Relaxed structures from a DFT study of SiH4 adsorbed on 4H-SiC(0001), with one OH on each top Si atom

They can include metastable forms and reference structures, such as a clean host or a free molecule. Learned potentials proposed many of the starting structures, and made any amorphous part.

A slab (C48H28O12Si49), relaxed in r2SCAN+rVV10 with the first 36 atoms held:
137
Lattice="10.6518 0 0 -5.3259 9.2248 0 0 0 28" pbc="T T F"
H 0 0 5
H 5.326 0 5
H 2.663 1.538 5
H 7.989 1.538 5
H 0 3.075 5
H 5.326 3.075 5
H -2.663 4.613 5
H 2.663 4.613 5
H 0 6.15 5
H 5.326 6.15 5
H -2.663 7.688 5
H 2.663 7.688 5
C 0 0 6.098
C 5.326 0 6.098
C 2.663 1.537 6.098
C 7.989 1.537 6.098
C 0 3.075 6.098
C 5.326 3.075 6.098
C -2.663 4.612 6.098
C 2.663 4.612 6.098
C 0 6.15 6.098
C 5.326 6.15 6.098
C -2.663 7.687 6.098
C 2.663 7.687 6.098
Si 3.551 0 6.729
Si 8.877 0 6.729
Si 0.888 1.537 6.729
Si 6.213 1.537 6.729
Si -1.775 3.075 6.729
Si 3.551 3.075 6.729
Si 0.888 4.612 6.729
Si 6.213 4.612 6.729
Si -1.775 6.15 6.729
Si 3.551 6.15 6.729
Si -4.438 7.687 6.729
Si 0.888 7.687 6.729
C 3.551 0.001 8.617
C 8.877 0.001 8.617
C 0.888 1.536 8.617
C 6.214 1.536 8.617
C -1.775 3.076 8.617
C 3.551 3.076 8.617
C 0.888 4.611 8.617
C 6.214 4.611 8.617
C -1.775 6.151 8.617
C 3.551 6.151 8.617
C -4.438 7.686 8.617
C 0.888 7.686 8.617
Si 2.663 1.539 9.246
Si 7.989 1.539 9.246
Si 0 3.073 9.246
Si 5.326 3.073 9.246
Si -2.663 4.614 9.246
Si 2.663 4.614 9.246
Si 0 6.148 9.246
Si 5.326 6.148 9.246
Si -2.663 7.689 9.246
Si 2.663 7.689 9.246
Si -5.326 9.223 9.246
Si 0 9.223 9.246
C 2.663 1.542 11.129
C 7.989 1.542 11.129
C 0 3.07 11.13
C 5.326 3.07 11.129
C -2.662 4.617 11.129
C 2.663 4.617 11.129
C 0 6.146 11.13
C 5.326 6.145 11.129
C -2.662 7.692 11.129
C 2.663 7.692 11.129
C 0 9.22 11.13
C 5.326 9.22 11.129
Si 1.776 0.007 11.763
Si 7.102 0.006 11.764
Si 4.439 1.531 11.764
Si 9.765 1.531 11.764
Si 1.776 3.081 11.764
Si 7.102 3.081 11.764
Si -0.887 4.606 11.764
Si 4.439 4.606 11.764
Si -3.55 6.156 11.763
Si 1.776 6.156 11.764
Si -0.887 7.681 11.765
Si 4.439 7.681 11.764
C 1.781 0.018 13.654
C 7.107 0.017 13.656
C 4.444 1.52 13.656
C 9.77 1.52 13.656
C 1.781 3.092 13.656
C 7.107 3.092 13.656
C -0.882 4.596 13.656
C 4.444 4.595 13.656
C -3.545 6.166 13.654
C 1.781 6.167 13.656
C -0.882 7.67 13.658
C 4.444 7.67 13.656
Si 2.675 1.557 14.265
Si 8.001 1.557 14.265
Si 0.013 3.055 14.266
Si 5.339 3.056 14.265
Si -2.651 4.632 14.264
Si 2.676 4.632 14.265
Si 0.013 6.13 14.266
Si 5.339 6.13 14.265
Si -2.652 7.706 14.261
Si 2.676 7.707 14.265
Si -5.313 9.205 14.264
Si 0.013 9.206 14.266
O 2.78 1.631 15.913
O 8.106 1.634 15.913
O 0.116 2.979 15.914
O 5.441 2.981 15.914
O -2.548 4.709 15.912
O 2.779 4.709 15.914
O 0.12 6.057 15.914
O 5.443 6.055 15.913
O -2.568 7.785 15.911
O 2.78 7.784 15.913
O -5.205 9.128 15.913
O 0.126 9.136 15.914
H 1.981 1.996 16.327
H 7.307 1.999 16.325
H -0.684 2.617 16.326
H 4.643 2.614 16.325
H 1.981 5.078 16.324
H 7.308 5.079 16.326
H -0.674 5.692 16.335
H 4.646 5.687 16.326
H -3.371 8.166 16.303
H 1.983 8.154 16.324
H -0.67 8.79 16.345
H 4.652 8.756 16.327
H -1.558 5.987 18.438
H -1.299 8.401 18.527
H -3.511 7.407 18.644
Si -2.086 7.245 19.017
H -1.974 7.178 20.494

A slab (C48H28O12Si49), relaxed in r2SCAN+rVV10 with the first 36 atoms held:
137
Lattice="10.6518 0 0 -5.3259 9.2248 0 0 0 28" pbc="T T F"
H 0 0 5
H 5.326 0 5
H 2.663 1.538 5
H 7.989 1.538 5
H 0 3.075 5
H 5.326 3.075 5
H -2.663 4.613 5
H 2.663 4.613 5
H 0 6.15 5
H 5.326 6.15 5
H -2.663 7.688 5
H 2.663 7.688 5
C 0 0 6.098
C 5.326 0 6.098
C 2.663 1.537 6.098
C 7.989 1.537 6.098
C 0 3.075 6.098
C 5.326 3.075 6.098
C -2.663 4.612 6.098
C 2.663 4.612 6.098
C 0 6.15 6.098
C 5.326 6.15 6.098
C -2.663 7.687 6.098
C 2.663 7.687 6.098
Si 3.551 0 6.729
Si 8.877 0 6.729
Si 0.888 1.537 6.729
Si 6.213 1.537 6.729
Si -1.775 3.075 6.729
Si 3.551 3.075 6.729
Si 0.888 4.612 6.729
Si 6.213 4.612 6.729
Si -1.775 6.15 6.729
Si 3.551 6.15 6.729
Si -4.438 7.687 6.729
Si 0.888 7.687 6.729
C 3.551 0.001 8.617
C 8.877 0.001 8.617
C 0.888 1.536 8.617
C 6.214 1.536 8.617
C -1.775 3.076 8.617
C 3.551 3.076 8.617
C 0.888 4.611 8.617
C 6.214 4.611 8.617
C -1.775 6.151 8.617
C 3.551 6.151 8.617
C -4.438 7.686 8.617
C 0.888 7.686 8.617
Si 2.663 1.539 9.246
Si 7.989 1.539 9.246
Si 0 3.073 9.246
Si 5.326 3.073 9.246
Si -2.663 4.614 9.246
Si 2.663 4.614 9.246
Si 0 6.148 9.246
Si 5.326 6.148 9.246
Si -2.663 7.689 9.246
Si 2.663 7.689 9.246
Si -5.326 9.223 9.246
Si 0 9.223 9.246
C 2.663 1.542 11.129
C 7.989 1.542 11.13
C 0 3.07 11.129
C 5.326 3.07 11.129
C -2.663 4.617 11.129
C 2.663 4.617 11.129
C 0 6.145 11.129
C 5.326 6.145 11.129
C -2.663 7.692 11.129
C 2.663 7.692 11.129
C 0 9.22 11.129
C 5.326 9.22 11.13
Si 1.775 0.006 11.764
Si 7.101 0.006 11.764
Si 4.438 1.53 11.762
Si 9.764 1.531 11.765
Si 1.776 3.081 11.764
Si 7.101 3.082 11.764
Si -0.887 4.606 11.763
Si 4.438 4.606 11.763
Si -3.55 6.156 11.764
Si 1.775 6.157 11.764
Si -0.887 7.681 11.764
Si 4.439 7.681 11.765
C 1.781 0.017 13.656
C 7.107 0.017 13.656
C 4.444 1.52 13.653
C 9.769 1.52 13.657
C 1.781 3.092 13.655
C 7.106 3.092 13.657
C -0.881 4.595 13.655
C 4.444 4.596 13.655
C -3.545 6.167 13.655
C 1.781 6.167 13.655
C -0.882 7.67 13.656
C 4.444 7.67 13.657
Si 2.675 1.557 14.263
Si 8.001 1.557 14.266
Si 0.013 3.055 14.265
Si 5.337 3.055 14.261
Si -2.649 4.633 14.264
Si 2.675 4.632 14.264
Si 0.013 6.13 14.265
Si 5.339 6.129 14.266
Si -2.651 7.707 14.265
Si 2.675 7.707 14.265
Si -5.314 9.205 14.266
Si 0.012 9.205 14.264
O 2.784 1.634 15.912
O 8.106 1.632 15.915
O 0.118 2.979 15.913
O 5.422 2.97 15.911
O -2.538 4.709 15.911
O 2.776 4.707 15.912
O 5.446 6.049 15.913
O 0.116 6.054 15.913
O -2.547 7.783 15.913
O 2.778 7.782 15.914
O -5.21 9.127 15.914
O 0.115 9.132 15.913
H 1.991 2.008 16.327
H 7.306 1.988 16.333
H -0.681 2.616 16.326
H 4.628 2.565 16.298
H 1.98 5.077 16.325
H 7.32 5.074 16.333
H -0.682 5.685 16.323
H 4.653 5.679 16.332
H -3.347 8.149 16.325
H 1.98 8.148 16.326
H -0.682 8.763 16.325
H 4.643 8.761 16.325
H 4.477 4.502 18.41
H 6.884 4.175 18.455
H 5.396 2.286 18.749
Si 5.588 3.732 19.018
H 5.592 3.957 20.483

A slab (C48H28O12Si49), relaxed in r2SCAN+rVV10 with the first 36 atoms held:
137
Lattice="10.6518 0 0 -5.3259 9.2248 0 0 0 28" pbc="T T F"
H 0 0 5
H 5.326 0 5
H 2.663 1.538 5
H 7.989 1.538 5
H 0 3.075 5
H 5.326 3.075 5
H -2.663 4.613 5
H 2.663 4.613 5
H 0 6.15 5
H 5.326 6.15 5
H -2.663 7.688 5
H 2.663 7.688 5
C 0 0 6.098
C 5.326 0 6.098
C 2.663 1.537 6.098
C 7.989 1.537 6.098
C 0 3.075 6.098
C 5.326 3.075 6.098
C -2.663 4.612 6.098
C 2.663 4.612 6.098
C 0 6.15 6.098
C 5.326 6.15 6.098
C -2.663 7.687 6.098
C 2.663 7.687 6.098
Si 3.551 0 6.729
Si 8.877 0 6.729
Si 0.888 1.537 6.729
Si 6.213 1.537 6.729
Si -1.775 3.075 6.729
Si 3.551 3.075 6.729
Si 0.888 4.612 6.729
Si 6.213 4.612 6.729
Si -1.775 6.15 6.729
Si 3.551 6.15 6.729
Si -4.438 7.687 6.729
Si 0.888 7.687 6.729
C 3.551 0.001 8.617
C 8.877 0.001 8.617
C 0.888 1.536 8.617
C 6.214 1.536 8.617
C -1.775 3.076 8.617
C 3.551 3.076 8.617
C 0.888 4.611 8.617
C 6.213 4.611 8.617
C -1.775 6.151 8.617
C 3.551 6.151 8.617
C -4.438 7.686 8.617
C 0.888 7.686 8.617
Si 2.663 1.539 9.246
Si 7.989 1.539 9.246
Si 0 3.073 9.246
Si 5.326 3.073 9.246
Si -2.663 4.614 9.246
Si 2.663 4.614 9.246
Si 0 6.148 9.246
Si 5.326 6.148 9.246
Si -2.663 7.689 9.246
Si 2.663 7.689 9.246
Si -5.326 9.223 9.246
Si 0 9.223 9.246
C 2.663 1.542 11.13
C 7.989 1.542 11.129
C 0 3.07 11.129
C 5.326 3.07 11.129
C -2.663 4.617 11.129
C 2.663 4.617 11.13
C 0 6.145 11.129
C 5.326 6.145 11.129
C -2.663 7.692 11.129
C 2.663 7.692 11.129
C 0 9.22 11.13
C 5.326 9.22 11.129
Si 1.776 0.006 11.764
Si 7.101 0.006 11.764
Si 4.439 1.531 11.764
Si 9.764 1.53 11.762
Si 1.776 3.081 11.764
Si 7.101 3.081 11.763
Si -0.888 4.606 11.763
Si 4.439 4.606 11.763
Si -3.55 6.156 11.764
Si 1.776 6.156 11.764
Si -0.887 7.681 11.765
Si 4.439 7.681 11.764
C 1.781 0.017 13.656
C 7.107 0.017 13.656
C 4.444 1.52 13.656
C 9.77 1.52 13.653
C 1.781 3.092 13.657
C 7.107 3.092 13.655
C -0.882 4.596 13.654
C 4.445 4.595 13.654
C -3.545 6.167 13.655
C 1.781 6.167 13.656
C -0.882 7.67 13.657
C 4.444 7.67 13.656
Si 2.675 1.556 14.266
Si 8.001 1.557 14.263
Si 0.011 3.055 14.26
Si 5.339 3.055 14.264
Si -2.651 4.632 14.264
Si 2.677 4.632 14.264
Si 0.012 6.129 14.266
Si 5.339 6.13 14.264
Si -2.651 7.706 14.265
Si 2.675 7.707 14.265
Si -5.314 9.205 14.264
Si 0.012 9.205 14.265
O 2.785 1.626 15.915
O 8.108 1.635 15.912
O 0.096 2.973 15.91
O 5.443 2.979 15.913
O -2.547 4.707 15.912
O 2.79 4.708 15.911
O 0.116 6.048 15.914
O 5.442 6.053 15.913
O -2.549 7.781 15.914
O 2.779 7.785 15.913
O -5.208 9.131 15.912
O 0.117 9.127 15.914
H 1.982 1.959 16.344
H 7.312 2.005 16.325
H -0.71 2.598 16.301
H 4.644 2.615 16.325
H 1.996 5.07 16.335
H 7.308 5.076 16.325
H -0.681 5.678 16.327
H 4.644 5.684 16.323
H -3.348 8.146 16.325
H 1.979 8.149 16.324
H -0.683 8.764 16.326
H 4.646 8.77 16.328
H 0.956 1.946 18.511
H 1.57 4.29 18.467
H -0.767 3.648 18.616
Si 0.616 3.298 19.015
H 0.714 3.302 20.495
